Relaxed structures: Fm-3m CsF(100) on P-3m1 Ba3MgNb2O9(01-11)

3 cells of CsF(100) on 1 of Ba3MgNb2O9(01-11), with [001] along [2-1-10]; the film is strained by −3.0% and −3.2% in the plane and +1.6% along its normal. The learned potential PET-MAD placed the film on the substrate, for up to three pairs of terminations. DFT then relaxed up to 6 Å on each side of the interface, with the rest of the substrate held and the rest of the film rigid, and the same atoms of each slab alone.

The interface (15 Ba, 21 Cs, 21 F, 5 Mg, 10 Nb and 45 O atoms), relaxed in r2SCAN+rVV10:
117
Lattice="5.7618 0 0 2.8809 8.655 0 0 0 53.76" pbc="T T F"
O 5.761 8.629 7.367
Ba 2.885 2.678 7.542
O 5.761 2.832 7.503
O 2.881 5.715 7.513
Ba 5.766 5.959 7.535
Ba 2.886 8.606 7.572
Nb 5.764 2.818 9.428
O 1.397 1.469 9.493
O 4.365 1.47 9.493
O 4.331 4.281 9.481
O 7.187 4.285 9.48
Nb 2.883 5.786 9.489
O 4.286 7.128 9.482
O 7.24 7.128 9.483
Mg 5.763 8.635 9.465
O 5.762 2.853 11.544
O 2.881 5.702 11.46
Ba 2.882 8.611 11.543
Ba 2.884 2.869 11.561
Ba 5.764 5.744 11.551
O 5.761 8.639 11.609
Nb 5.762 8.554 13.529
O 1.441 1.414 13.58
O 4.321 1.414 13.58
Nb 5.762 2.929 13.631
O 4.36 4.245 13.569
O 7.163 4.245 13.569
Mg 2.881 5.741 13.58
O 4.36 7.238 13.591
O 7.163 7.238 13.591
O 5.762 2.845 15.553
Ba 2.881 2.86 15.618
Ba 5.762 5.746 15.619
Ba 2.881 8.63 15.618
O 5.762 8.63 15.618
O 2.881 5.761 15.684
O 1.48 1.368 17.646
O 4.282 1.368 17.646
Nb 2.881 5.677 17.606
Nb 2.881 0.052 17.708
Mg 5.762 2.865 17.657
O 1.479 4.361 17.668
O 4.282 4.361 17.668
O 4.321 7.192 17.657
O 7.202 7.192 17.657
O 5.762 8.623 19.63
Ba 2.881 2.869 19.696
O 2.881 5.754 19.695
Ba 5.762 5.754 19.695
Ba 2.881 8.638 19.695
O 5.762 2.884 19.761
O 1.396 1.494 21.749
O 4.365 1.494 21.749
Nb 5.762 2.807 21.66
O 4.326 4.31 21.742
O 7.196 4.31 21.742
O 4.28 7.143 21.728
O 7.243 7.143 21.728
Mg 5.761 8.648 21.737
Nb 2.881 5.833 21.801
O 2.88 5.738 23.716
O 2.88 0.029 23.832
Ba 2.881 2.891 23.813
O 5.762 2.869 23.8
Ba 5.762 5.781 23.829
Ba 2.881 8.628 23.825
Nb 5.761 8.592 25.726
O 1.431 1.447 25.815
O 4.329 1.447 25.814
Nb 5.762 2.939 25.755
O 4.382 4.242 25.802
O 7.141 4.243 25.801
O 4.375 7.287 25.801
O 7.147 7.287 25.802
Mg 2.881 5.763 25.87
F 2.88 0.035 27.889
F 5.762 2.856 27.884
F 2.88 5.761 27.89
Cs 2.882 2.916 28.138
Cs 5.762 5.777 28.122
Cs 2.88 8.611 28.133
Cs 5.768 2.87 31.142
Cs 2.886 5.757 31.108
Cs 5.757 8.642 31.135
F 2.886 2.871 31.232
F 5.766 5.756 31.215
F 8.635 8.645 31.232
Cs 2.891 2.849 34.181
F 5.772 2.849 34.181
F 2.891 5.733 34.181
Cs 5.771 5.733 34.181
Cs 2.891 8.618 34.181
F 5.771 8.618 34.181
F 2.891 2.849 37.204
Cs 5.772 2.849 37.204
Cs 2.891 5.733 37.204
F 5.771 5.733 37.204
F 2.891 8.618 37.204
Cs 5.771 8.618 37.204
Cs 2.891 2.849 40.228
F 5.772 2.849 40.228
F 2.891 5.733 40.228
Cs 5.771 5.733 40.228
Cs 2.891 8.618 40.228
F 5.771 8.618 40.228
Cs 5.776 2.855 43.263
Cs 2.895 5.74 43.263
Cs 5.776 8.625 43.263
F 2.893 2.859 43.365
F 5.774 5.744 43.365
F 2.893 8.629 43.365
F 5.768 2.851 46.206
F 2.887 5.737 46.206
F 5.768 8.622 46.206
Cs 2.89 2.851 46.35
Cs 5.771 5.736 46.35
Cs 2.89 8.621 46.35

The strained slab of Fm-3m CsF(100) alone (21 Cs and 21 F atoms), relaxed in r2SCAN+rVV10:
42
Lattice="5.7618 0 0 2.8809 8.655 0 0 0 32" pbc="T T F"
Cs 2.893 2.842 6.855
Cs 5.774 5.727 6.855
Cs 2.893 8.612 6.855
F 5.772 2.842 7
F 2.891 5.727 7
F 5.772 8.612 7
F 2.889 2.842 9.845
F 5.77 5.727 9.845
F 2.889 8.612 9.845
Cs 5.774 2.84 9.942
Cs 2.893 5.725 9.942
Cs 5.774 8.61 9.942
Cs 2.894 2.838 12.976
F 5.775 2.838 12.976
F 2.894 5.723 12.976
Cs 5.775 5.723 12.976
Cs 2.894 8.608 12.976
F 5.775 8.608 12.976
F 2.894 2.838 15.999
Cs 5.775 2.838 15.999
Cs 2.894 5.723 15.999
F 5.775 5.723 15.999
F 2.894 8.608 15.999
Cs 5.775 8.608 15.999
Cs 2.894 2.838 19.022
F 5.775 2.838 19.022
F 2.894 5.723 19.022
Cs 5.775 5.723 19.022
Cs 2.894 8.608 19.022
F 5.775 8.608 19.022
Cs 5.78 2.845 22.058
Cs 2.899 5.73 22.058
Cs 5.78 8.615 22.058
F 2.897 2.849 22.159
F 5.778 5.733 22.159
F 2.897 8.618 22.159
F 5.772 2.841 25.001
F 2.891 5.726 25.001
F 5.772 8.611 25.001
Cs 2.893 2.84 25.145
Cs 5.774 5.725 25.145
Cs 2.893 8.61 25.145

The interface (15 Ba, 21 Cs, 21 F, 5 Mg, 10 Nb and 45 O atoms), relaxed in r2SCAN+rVV10:
117
Lattice="5.7618 0 0 2.8809 8.655 0 0 0 53.76" pbc="T T F"
O 1.377 1.495 7.109
O 4.388 1.495 7.109
O 1.434 4.282 7.1
O 4.33 4.282 7.107
O 4.263 7.087 7.114
O 7.263 7.085 7.117
Mg 5.763 8.623 7.119
Nb 5.764 2.79 7.21
Nb 2.883 5.791 7.229
Ba 5.764 5.759 9.042
Ba 2.881 8.603 9.043
Ba 2.883 2.836 9.055
O 5.764 2.853 9.118
O 2.881 5.711 9.097
O 5.763 8.642 9.199
Nb 5.761 8.548 11.115
O 1.435 1.417 11.181
O 4.33 1.419 11.179
O 4.365 4.232 11.173
O 7.159 4.232 11.172
Mg 2.88 5.739 11.186
O 4.363 7.24 11.196
O 7.16 7.24 11.198
Nb 5.761 2.922 11.266
O 5.762 2.845 13.157
Ba 2.881 2.86 13.222
Ba 5.762 5.746 13.223
Ba 2.881 8.63 13.223
O 5.762 8.63 13.223
O 2.881 5.761 13.289
Nb 2.881 5.677 15.21
Nb 2.881 0.052 15.312
O 1.48 1.368 15.251
O 4.282 1.368 15.251
Mg 5.762 2.865 15.261
O 1.479 4.361 15.272
O 4.282 4.361 15.272
O 4.321 7.192 15.261
O 7.202 7.192 15.261
O 5.762 8.623 17.234
Ba 2.881 2.869 17.3
O 2.881 5.754 17.3
Ba 5.762 5.754 17.3
Ba 2.881 8.638 17.299
O 5.762 2.884 17.366
O 1.401 1.484 19.349
O 4.36 1.484 19.349
Nb 5.762 2.8 19.287
O 1.44 4.315 19.338
O 4.321 4.315 19.338
O 4.282 7.146 19.328
O 7.241 7.146 19.328
Mg 5.762 8.643 19.338
Nb 2.881 5.83 19.389
O 2.88 5.742 21.31
Ba 2.881 2.869 21.36
O 5.761 2.876 21.38
Ba 5.762 5.778 21.376
Ba 2.88 8.637 21.366
O 2.88 0.026 21.456
O 1.426 1.445 23.425
O 4.334 1.445 23.426
O 4.365 4.258 23.418
O 7.156 4.258 23.417
O 4.359 7.259 23.431
O 7.161 7.259 23.432
Nb 5.76 8.592 23.415
Nb 5.76 2.927 23.47
Mg 2.879 5.753 23.479
O 2.879 0.045 25.415
O 5.762 2.865 25.419
Ba 2.877 2.986 25.374
Ba 5.76 5.781 25.367
Ba 2.879 8.52 25.371
O 2.878 5.75 25.573
F 5.75 0.018 28.124
F 2.869 2.867 28.127
F 5.75 5.769 28.117
Cs 5.751 2.892 28.379
Cs 2.869 5.767 28.392
Cs 5.751 8.649 28.367
F 2.846 0.016 31.45
Cs 5.729 0.005 31.371
Cs 2.849 2.901 31.383
F 5.729 2.895 31.444
Cs 5.729 5.783 31.384
F 2.846 5.782 31.511
Cs 2.843 0.003 34.438
F 5.724 0.003 34.438
F 2.843 2.888 34.438
Cs 5.724 2.888 34.438
Cs 2.843 5.773 34.438
F 5.724 5.773 34.438
F 2.843 0.003 37.462
Cs 5.724 0.003 37.462
Cs 2.843 2.888 37.462
F 5.724 2.888 37.462
F 2.843 5.773 37.462
Cs 5.724 5.773 37.462
Cs 2.843 0.003 40.485
F 5.724 0.003 40.485
F 2.843 2.888 40.485
Cs 5.724 2.888 40.485
Cs 2.843 5.773 40.485
F 5.724 5.773 40.485
Cs 5.729 0.009 43.52
Cs 2.848 2.894 43.52
Cs 5.729 5.779 43.52
F 2.846 0.013 43.622
F 5.727 2.898 43.622
F 2.846 5.783 43.622
F 5.721 0.006 46.463
F 2.84 2.891 46.463
F 5.721 5.776 46.463
Cs 2.842 0.005 46.608
Cs 5.723 2.89 46.608
Cs 2.842 5.775 46.608
